Relaxed structures from a DFT study of atomic H adsorbed on Rh(111) precovered with 4.0 CH3C per nm²

They can include metastable forms and reference structures, such as a clean host or a free molecule. Learned potentials proposed many of the starting structures, and made any amorphous part.

A slab (C8H13Rh64), relaxed in rev-vdW-DF2 with the first 32 atoms held:
85
Lattice="10.7803 0 0 -5.3901 9.336 0 0 0 22.5" pbc="T T F"
Rh 0 1.556 6
Rh 2.695 1.556 6
Rh 5.39 1.556 6
Rh 8.085 1.556 6
Rh -1.347 3.89 6
Rh 1.347 3.89 6
Rh 4.043 3.89 6
Rh 6.738 3.89 6
Rh -2.695 6.224 6
Rh 0 6.224 6
Rh 2.695 6.224 6
Rh 5.39 6.224 6
Rh -4.043 8.558 6
Rh -1.348 8.558 6
Rh 1.348 8.558 6
Rh 4.043 8.558 6
Rh 1.347 0.778 8.2
Rh 4.043 0.778 8.2
Rh 6.738 0.778 8.2
Rh 9.433 0.778 8.2
Rh 0 3.112 8.2
Rh 2.695 3.112 8.2
Rh 5.39 3.112 8.2
Rh 8.085 3.112 8.2
Rh -1.347 5.446 8.2
Rh 1.347 5.446 8.2
Rh 4.043 5.446 8.2
Rh 6.738 5.446 8.2
Rh -2.695 7.78 8.2
Rh 0 7.78 8.2
Rh 2.695 7.78 8.2
Rh 5.39 7.78 8.2
Rh 2.692 0.018 10.377
Rh 8.082 0.015 10.38
Rh 1.346 2.328 10.363
Rh 4.046 2.33 10.363
Rh 6.739 2.327 10.359
Rh 9.434 2.33 10.361
Rh -2.699 4.687 10.373
Rh -0.004 4.672 10.356
Rh 2.692 4.695 10.381
Rh 5.386 4.672 10.356
Rh -1.345 6.999 10.36
Rh 1.348 6.999 10.37
Rh 4.043 7.001 10.369
Rh 6.737 6.997 10.359
Rh 0.001 9.334 10.36
Rh 5.382 9.335 10.361
Rh 2.686 1.603 12.534
Rh 8.074 1.617 12.532
Rh -2.705 6.275 12.532
Rh -0.006 1.56 12.617
Rh 5.379 1.56 12.618
Rh -1.38 3.87 12.624
Rh 1.36 3.868 12.62
Rh 4.011 3.871 12.62
Rh 6.75 3.867 12.626
Rh -0.022 6.222 12.612
Rh 2.686 6.247 12.554
Rh 5.397 6.22 12.612
Rh -4.03 8.538 12.629
Rh -1.379 8.544 12.627
Rh 4.037 8.556 12.645
Rh 1.332 8.555 12.651
H 2.682 7.788 13.65
C 0.018 0.012 13.845
C 5.352 0.013 13.85
C -0.01 4.659 13.822
C 5.381 4.658 13.823
C 0.04 0.039 15.337
C 5.32 0.042 15.341
C -0.007 4.677 15.314
C 5.37 4.675 15.316
H 6.219 0.547 15.734
H 0.933 0.574 15.7
H 4.428 0.583 15.699
H 9.922 0.551 15.724
H 0.012 3.65 15.715
H 5.346 3.647 15.715
H -0.911 5.183 15.695
H 0.881 5.214 15.69
H 4.481 5.213 15.687
H 6.273 5.177 15.702
H 5.449 8.349 15.742
H -0.098 8.352 15.746

A slab (C8H13Rh64), relaxed in rev-vdW-DF2 with the first 32 atoms held:
85
Lattice="10.7803 0 0 -5.3901 9.336 0 0 0 22.5" pbc="T T F"
Rh 0 1.556 6
Rh 2.695 1.556 6
Rh 5.39 1.556 6
Rh 8.085 1.556 6
Rh -1.347 3.89 6
Rh 1.347 3.89 6
Rh 4.043 3.89 6
Rh 6.738 3.89 6
Rh -2.695 6.224 6
Rh 0 6.224 6
Rh 2.695 6.224 6
Rh 5.39 6.224 6
Rh -4.043 8.558 6
Rh -1.348 8.558 6
Rh 1.348 8.558 6
Rh 4.043 8.558 6
Rh 1.347 0.778 8.2
Rh 4.043 0.778 8.2
Rh 6.738 0.778 8.2
Rh 9.433 0.778 8.2
Rh 0 3.112 8.2
Rh 2.695 3.112 8.2
Rh 5.39 3.112 8.2
Rh 8.085 3.112 8.2
Rh -1.347 5.446 8.2
Rh 1.347 5.446 8.2
Rh 4.043 5.446 8.2
Rh 6.738 5.446 8.2
Rh -2.695 7.78 8.2
Rh 0 7.78 8.2
Rh 2.695 7.78 8.2
Rh 5.39 7.78 8.2
Rh 9.43 2.332 10.347
Rh 6.733 7.006 10.35
Rh -0.004 0.008 10.369
Rh 2.697 0.001 10.352
Rh 5.399 0.002 10.367
Rh 1.349 2.33 10.371
Rh 4.041 2.334 10.37
Rh 6.733 2.338 10.351
Rh -2.692 4.664 10.377
Rh 0 4.677 10.373
Rh 2.691 4.67 10.356
Rh 5.381 4.668 10.359
Rh -1.353 7 10.369
Rh 1.351 7.002 10.355
Rh 4.045 6.997 10.382
Rh 2.685 9.335 10.378
Rh -0.057 1.598 12.536
Rh 5.444 6.238 12.538
Rh 2.679 1.564 12.609
Rh 5.381 1.553 12.605
Rh 8.108 1.56 12.612
Rh -1.321 3.903 12.64
Rh 1.339 3.86 12.636
Rh 4.034 3.895 12.609
Rh 6.694 3.911 12.63
Rh -2.716 6.195 12.644
Rh -0.049 6.248 12.637
Rh 2.681 6.227 12.634
Rh -4.082 8.542 12.613
Rh 1.304 8.52 12.562
Rh -1.34 8.579 12.624
Rh 4.055 8.572 12.575
H 2.691 7.793 13.594
C 2.668 0.001 13.819
C 6.737 2.329 13.817
C 2.692 4.651 13.844
C -1.366 5.447 13.887
C 2.646 0.03 15.311
C 6.718 2.297 15.309
C 2.721 4.628 15.335
C -1.362 5.45 15.378
H 3.551 0.526 15.701
H 1.759 0.578 15.673
H 6.702 1.254 15.669
H 5.826 2.818 15.697
H 7.617 2.786 15.72
H 2.687 3.59 15.708
H 3.642 5.107 15.708
H 1.859 5.178 15.748
H -2.785 8.342 15.718
H -0.556 4.804 15.766
H -2.324 5.078 15.771
H -1.203 6.471 15.763

A slab (C8H13Rh64), relaxed in rev-vdW-DF2 with the first 32 atoms held:
85
Lattice="10.7803 0 0 -5.3901 9.336 0 0 0 22.5" pbc="T T F"
Rh 0 1.556 6
Rh 2.695 1.556 6
Rh 5.39 1.556 6
Rh 8.085 1.556 6
Rh -1.347 3.89 6
Rh 1.347 3.89 6
Rh 4.043 3.89 6
Rh 6.738 3.89 6
Rh -2.695 6.224 6
Rh 0 6.224 6
Rh 2.695 6.224 6
Rh 5.39 6.224 6
Rh -4.043 8.558 6
Rh -1.348 8.558 6
Rh 1.348 8.558 6
Rh 4.043 8.558 6
Rh 1.347 0.778 8.2
Rh 4.043 0.778 8.2
Rh 6.738 0.778 8.2
Rh 9.433 0.778 8.2
Rh 0 3.112 8.2
Rh 2.695 3.112 8.2
Rh 5.39 3.112 8.2
Rh 8.085 3.112 8.2
Rh -1.347 5.446 8.2
Rh 1.347 5.446 8.2
Rh 4.043 5.446 8.2
Rh 6.738 5.446 8.2
Rh -2.695 7.78 8.2
Rh 0 7.78 8.2
Rh 2.695 7.78 8.2
Rh 5.39 7.78 8.2
Rh 1.341 2.343 10.365
Rh 6.731 2.338 10.358
Rh -1.35 2.352 10.365
Rh 4.038 2.351 10.364
Rh -2.678 4.659 10.366
Rh -0.01 4.666 10.373
Rh 2.705 4.662 10.374
Rh 5.373 4.663 10.364
Rh -4.046 7.016 10.369
Rh -1.348 7.003 10.365
Rh 1.345 7.012 10.373
Rh 4.031 7.003 10.365
Rh -5.376 9.328 10.371
Rh -2.709 9.332 10.369
Rh 0.016 9.326 10.366
Rh 2.678 9.33 10.365
Rh -1.372 3.891 12.512
Rh 4.045 3.889 12.512
Rh -4.054 8.564 12.515
Rh 1.334 8.579 12.512
Rh -0.035 1.547 12.626
Rh 5.353 1.546 12.624
Rh 8.101 1.547 12.625
Rh 2.708 1.55 12.629
Rh 1.341 3.899 12.648
Rh 6.727 3.927 12.624
Rh -2.731 6.216 12.627
Rh 2.684 6.225 12.648
Rh 5.402 6.216 12.628
Rh -1.359 8.593 12.627
Rh 4.032 8.593 12.626
Rh -0.016 6.233 12.655
H 1.319 5.462 13.688
C 1.334 2.314 13.847
C 6.727 2.34 13.822
C 4.054 7.024 13.847
C -1.391 7.027 13.853
C 1.327 2.286 15.339
C 6.722 2.343 15.316
C -1.425 7.048 15.344
C 4.075 7.042 15.339
H 1.339 1.247 15.707
H 6.728 1.311 15.704
H 0.425 2.786 15.729
H 2.214 2.807 15.738
H 5.822 2.854 15.697
H 7.612 2.867 15.704
H -1.418 6.02 15.744
H 4.097 6.013 15.736
H 3.176 7.548 15.731
H -2.336 7.557 15.703
H -0.546 7.583 15.741
H 4.965 7.577 15.707
